Relaxed point defects in Ga3AlN4 (Cm)

Each is one defect in a periodic cell, named by the atoms that it adds and removes. Nearby atoms may have rearranged, and its site needn't be the most stable one. Unless it was free, the lattice is the bulk crystal's, which may come from another functional.

Co in place of one Ga atom (Al9CoGa26N36, charge +2), relaxed in HSE06:
72
Lattice="0 -9.4907 0 9.0704 0 4.8358 -8.3997 -4.7454 4.8317" pbc="T T T"
Ga 0.007 -6.292 0.055
Ga 0.008 -3.177 0.056
N -1.352 -9.483 1.192
N -1.46 -6.317 1.288
N -1.459 -3.157 1.288
Ga -1.275 -7.858 2.42
Ga -1.298 -4.737 2.419
Ga -1.273 -1.615 2.418
Ga -4.419 -11.055 2.811
Ga -4.419 -7.912 2.811
Ga 1.414 -6.311 2.834
Ga -4.407 -4.739 2.814
Ga 1.414 -3.164 2.834
Ga 1.361 -9.481 2.854
N -5.413 -12.647 3.35
N 6.203 -9.482 3.341
N -5.413 -6.321 3.349
N 0.409 -11.073 3.369
N -5.414 -9.483 3.363
N 0.407 -7.89 3.37
N 6.246 -6.327 3.362
N 0.407 -4.738 3.363
N 6.244 -3.145 3.363
N -2.694 -11.051 3.711
N 3.092 -9.481 3.724
N -2.696 -7.91 3.714
N 3.127 -6.32 3.741
N -2.702 -4.735 3.738
N 3.127 -3.15 3.742
Ga -2.58 -12.643 4.835
Ga 3.249 -11.064 4.844
Ga -2.565 -9.481 4.843
Co 9.061 -9.478 4.834
Ga 3.247 -7.897 4.844
Ga -2.582 -6.319 4.836
Ga 3.265 -4.735 4.836
Al -5.729 -12.608 5.199
Al 0.102 -11.065 5.247
Al -5.701 -9.483 5.231
Al 5.906 -9.483 5.19
Al 0.101 -7.899 5.248
Al -5.731 -6.356 5.198
Al 5.929 -6.318 5.231
Al 0.105 -4.737 5.23
Al 5.929 -3.158 5.232
N -6.654 -11.057 5.732
N -0.822 -9.483 5.728
N -6.653 -7.909 5.733
N 5.012 -7.912 5.727
N -0.827 -6.315 5.742
N -6.781 -4.738 5.661
N 5.004 -4.739 5.729
N -0.826 -3.158 5.741
N 5.012 -1.564 5.728
N -4.065 -12.648 6.105
N -4.025 -9.479 6.124
N 1.78 -7.89 6.148
N -4.068 -6.311 6.106
N 1.788 -4.736 6.119
N 1.782 -11.074 6.15
Ga -3.903 -14.226 7.223
Ga -3.877 -11.064 7.237
Ga -3.878 -7.895 7.236
Ga 1.987 -6.295 7.218
Ga 1.988 -3.177 7.217
Ga 1.957 -9.481 7.25
Ga -1.22 -12.662 7.635
Ga -1.181 -9.481 7.642
Ga -1.221 -6.302 7.635
N 0.538 -9.479 8.572
N 0.548 -12.76 8.65
N 0.55 -6.199 8.655

Co in place of one Ga atom (Al9CoGa26N36, charge +1, atomic moments summing to 4.5 μB), relaxed in HSE06:
72
Lattice="0 -9.4907 0 9.0704 0 4.8358 -8.3997 -4.7454 4.8317" pbc="T T T"
Ga 0.003 -6.312 0.024
Ga 0.003 -3.177 0.025
N -1.434 -9.491 1.252
N -1.462 -6.326 1.28
N -1.462 -3.164 1.28
Ga -1.293 -7.887 2.405
Ga -1.302 -4.745 2.405
Ga -1.291 -1.602 2.405
Ga -4.423 -11.068 2.806
Ga 1.378 -9.491 2.833
Ga -4.423 -7.915 2.805
Ga 1.403 -6.324 2.818
Ga -4.419 -4.747 2.806
Ga 1.403 -3.168 2.818
N -5.418 -12.655 3.346
N 6.215 -9.491 3.344
N -5.419 -6.329 3.346
N 0.404 -11.077 3.357
N -5.418 -9.492 3.352
N 0.402 -7.905 3.357
N 6.235 -6.331 3.354
N 0.404 -4.746 3.354
N 6.234 -3.161 3.353
N -2.704 -11.067 3.717
N 3.102 -9.489 3.721
N -2.705 -7.911 3.718
N 3.119 -6.327 3.728
N -2.708 -4.744 3.727
N 3.118 -3.161 3.728
Ga -2.571 -9.489 4.833
Ga 3.247 -7.906 4.833
Ga -2.579 -6.326 4.83
Ga 3.256 -4.744 4.829
Ga -2.578 -3.161 4.83
Ga 3.248 -1.581 4.833
Al -5.72 -12.633 5.206
Al 0.103 -11.073 5.232
Al -5.709 -9.492 5.221
Al 5.913 -9.491 5.205
Al 0.103 -7.908 5.232
Al -5.721 -6.349 5.206
Al 5.927 -6.327 5.223
Al 0.104 -4.746 5.223
Al 5.927 -3.165 5.223
N -6.651 -11.07 5.721
N -0.825 -9.491 5.72
N -6.652 -7.914 5.721
N 5.002 -7.914 5.719
N -0.828 -6.326 5.725
N -6.693 -4.746 5.696
N 4.999 -4.746 5.721
N -0.828 -3.166 5.725
N 5.001 -1.579 5.719
N -4.049 -12.653 6.106
N 1.785 -11.075 6.125
N -4.031 -9.488 6.113
N 1.784 -7.904 6.123
N -4.05 -6.324 6.106
N 1.786 -4.744 6.111
Ga -3.878 -11.07 7.229
Ga 1.949 -9.489 7.235
Ga -3.879 -7.907 7.229
Ga 1.965 -6.317 7.216
Ga -3.892 -4.743 7.222
Ga 1.965 -3.172 7.217
Ga -1.202 -12.661 7.633
Ga -1.179 -9.491 7.64
Ga -1.202 -6.322 7.633
N 0.541 -12.685 8.585
N 0.538 -9.489 8.564
N 0.541 -6.292 8.588
Co 0.67 -4.745 9.664

Co in place of one Ga atom (Al9CoGa26N36, atomic moments summing to 3.7 μB), relaxed in HSE06:
72
Lattice="0 -9.4907 0 9.0704 0 4.8358 -8.3997 -4.7454 4.8317" pbc="T T T"
Ga 0.002 -6.329 0
Ga -0.001 -3.156 0.001
N -1.458 -9.505 1.289
N -1.459 -6.331 1.278
N -1.46 -3.168 1.28
Ga -1.301 -7.911 2.395
Ga -1.304 -4.748 2.397
Ga -1.301 -1.589 2.402
Ga -4.421 -11.072 2.811
Ga 1.394 -9.488 2.813
Ga -4.425 -7.91 2.811
Ga 1.4 -6.328 2.813
Ga -4.423 -4.746 2.811
Ga 1.4 -3.164 2.813
N -5.416 -12.654 3.349
N -5.42 -9.491 3.349
N -5.422 -6.327 3.349
N 0.403 -4.747 3.35
N 0.404 -11.075 3.354
N 6.219 -9.491 3.35
N 0.4 -7.907 3.354
N 6.229 -6.33 3.353
N 6.222 -3.166 3.351
N -2.707 -11.074 3.73
N 3.112 -9.488 3.728
N -2.708 -7.909 3.724
N 3.117 -6.326 3.726
N -2.708 -4.745 3.726
N 3.115 -3.163 3.727
Ga -2.575 -9.491 4.831
Co 9.063 -9.483 4.835
Ga 3.247 -7.907 4.834
Ga -2.578 -6.327 4.83
Ga 3.25 -4.745 4.831
Ga -2.576 -3.165 4.833
Ga 3.249 -1.579 4.831
Al -5.722 -12.649 5.22
Al 0.108 -11.073 5.225
Al -5.717 -9.487 5.22
Al 5.933 -9.494 5.222
Al 0.105 -7.908 5.225
Al -5.727 -6.321 5.219
Al 5.93 -6.33 5.223
Al 0.106 -4.747 5.221
Al 5.93 -3.165 5.223
N -6.652 -11.068 5.719
N -0.826 -9.492 5.721
N -6.653 -7.907 5.718
N 4.998 -7.912 5.721
N -0.83 -6.327 5.719
N -6.652 -4.736 5.723
N 4.997 -4.748 5.721
N -0.825 -3.165 5.722
N 4.997 -1.583 5.72
N -4.038 -12.65 6.11
N 1.79 -11.069 6.114
N -4.036 -9.489 6.112
N 1.786 -7.904 6.117
N -4.041 -6.325 6.11
N 1.788 -4.745 6.111
Ga -3.879 -11.071 7.229
Ga 1.944 -9.488 7.233
Ga -3.883 -7.906 7.228
Ga 1.941 -6.319 7.235
Ga -3.887 -4.741 7.226
Ga 1.954 -3.163 7.225
Ga -1.176 -12.66 7.647
Ga -1.177 -9.491 7.646
Ga -1.187 -6.327 7.642
N 0.553 -12.658 8.551
N 0.539 -9.488 8.563
N 0.522 -6.318 8.557

Co in place of one Ga atom (Al9CoGa26N36, charge -1, atomic moments summing to 2.8 μB), relaxed in HSE06:
72
Lattice="0 -9.4907 0 9.0704 0 4.8358 -8.3997 -4.7454 4.8317" pbc="T T T"
Co 0.007 -9.489 0.007
N -1.519 -9.489 1.328
N -1.463 -6.324 1.285
N -1.463 -3.165 1.284
Ga -1.306 -11.056 2.39
Ga -1.306 -7.923 2.39
Ga -1.304 -4.744 2.396
Ga -4.424 -11.077 2.808
Ga 1.401 -9.49 2.792
Ga -4.424 -7.907 2.808
Ga 1.393 -6.332 2.806
Ga -4.434 -4.747 2.812
Ga 1.393 -3.159 2.806
N -5.421 -12.653 3.349
N -5.421 -9.492 3.347
N 6.218 -9.492 3.35
N -5.421 -6.332 3.349
N 0.402 -11.073 3.357
N 0.402 -7.909 3.357
N 6.221 -6.323 3.355
N 0.403 -4.746 3.352
N 6.222 -3.169 3.355
N -2.714 -11.077 3.734
N 3.12 -9.488 3.732
N -2.714 -7.902 3.734
N 3.112 -6.324 3.722
N -2.714 -4.744 3.725
N 3.112 -3.163 3.721
Ga -2.575 -12.653 4.834
Ga -2.575 -9.489 4.828
Ga 3.249 -7.909 4.83
Ga -2.575 -6.325 4.834
Ga 3.247 -4.743 4.832
Ga 3.25 -1.578 4.829
Al -5.723 -12.669 5.226
Al 0.107 -11.075 5.225
Al -5.72 -9.491 5.22
Al 5.937 -9.492 5.229
Al 0.107 -7.908 5.225
Al -5.723 -6.314 5.227
Al 5.931 -6.328 5.225
Al 0.107 -4.746 5.225
Al 5.931 -3.165 5.225
N -6.646 -11.071 5.718
N -0.828 -9.492 5.723
N -6.645 -7.912 5.718
N 4.992 -7.904 5.719
N -0.828 -6.326 5.713
N 4.995 -4.747 5.722
N -0.829 -3.166 5.713
N 4.991 -1.589 5.719
N -6.575 -4.746 5.757
N -4.029 -12.643 6.113
N 1.793 -11.067 6.103
N -4.037 -9.488 6.111
N 1.792 -7.912 6.103
N -4.028 -6.333 6.113
N 1.79 -4.744 6.108
Ga 1.929 -12.65 7.24
Ga -3.876 -11.069 7.228
Ga 1.937 -9.49 7.23
Ga -3.876 -7.907 7.228
Ga 1.929 -6.328 7.24
Ga -3.886 -4.743 7.223
Ga -1.165 -12.656 7.653
Ga -1.171 -9.492 7.653
Ga -1.165 -6.326 7.652
N 0.532 -12.604 8.525
N 0.533 -6.374 8.526
N 0.542 -9.49 8.568
Ga 0.67 -11.086 9.659
Ga 0.671 -7.893 9.659

Co in place of one Ga atom (Al9CoGa26N36, charge -2, atomic moments summing to 1.9 μB), relaxed in HSE06:
72
Lattice="0 -9.4907 0 9.0704 0 4.8358 -8.3997 -4.7454 4.8317" pbc="T T T"
Co 0.255 -9.491 0.156
N -1.573 -9.49 1.33
N -1.469 -6.321 1.281
N -1.469 -3.167 1.282
Ga -1.311 -11.035 2.359
Ga -1.31 -7.944 2.359
Ga -1.311 -4.744 2.387
Ga -4.42 -11.075 2.802
Ga 1.394 -9.492 2.805
Ga -4.419 -7.908 2.802
Ga 1.388 -6.335 2.8
Ga -4.438 -4.746 2.814
Ga 1.388 -3.157 2.8
N -5.42 -12.649 3.342
N -5.422 -9.491 3.342
N 6.186 -9.492 3.332
N -5.42 -6.334 3.343
N 0.398 -4.747 3.344
N 0.391 -11.077 3.355
N 0.392 -7.907 3.355
N 6.21 -6.32 3.354
N 6.21 -3.174 3.354
N -2.713 -11.079 3.732
N 3.117 -9.489 3.75
N -2.712 -7.901 3.731
N 3.106 -6.323 3.719
N -2.716 -4.744 3.723
N 3.105 -3.164 3.718
Ga 3.24 -11.071 4.832
Ga -2.579 -9.49 4.819
Ga 3.239 -7.907 4.832
Ga -2.569 -6.329 4.827
Ga 3.236 -4.744 4.832
Ga -2.569 -3.159 4.828
Al -5.708 -12.655 5.224
Al 0.104 -11.08 5.224
Al -5.729 -9.491 5.214
Al 5.936 -9.491 5.214
Al 0.104 -7.903 5.224
Al -5.708 -6.326 5.224
Al 5.928 -6.328 5.222
Al 0.106 -4.746 5.22
Al 5.927 -3.164 5.222
N -6.651 -11.068 5.715
N -0.831 -9.492 5.723
N -6.651 -7.914 5.714
N 4.979 -7.897 5.712
N -0.832 -6.321 5.708
N 4.986 -4.746 5.72
N -0.83 -3.171 5.709
N 4.98 -1.595 5.712
N -6.408 -4.746 5.836
N -4.01 -12.627 6.109
N 1.787 -11.07 6.103
N -4.044 -9.489 6.104
N 1.786 -7.908 6.104
N -4.009 -6.351 6.109
N 1.786 -4.743 6.107
Ga -3.878 -11.065 7.227
Ga 1.928 -9.489 7.231
Ga -3.878 -7.912 7.227
Ga -3.921 -4.743 7.206
Ga 1.905 -12.659 7.264
Ga 1.905 -6.317 7.265
Ga -1.166 -12.672 7.667
Ga -1.168 -9.492 7.661
Ga -1.168 -6.312 7.665
N 0.508 -12.598 8.508
N 0.505 -6.383 8.506
N 0.541 -9.489 8.573
Ga 0.66 -11.113 9.642
Ga 0.66 -7.864 9.643
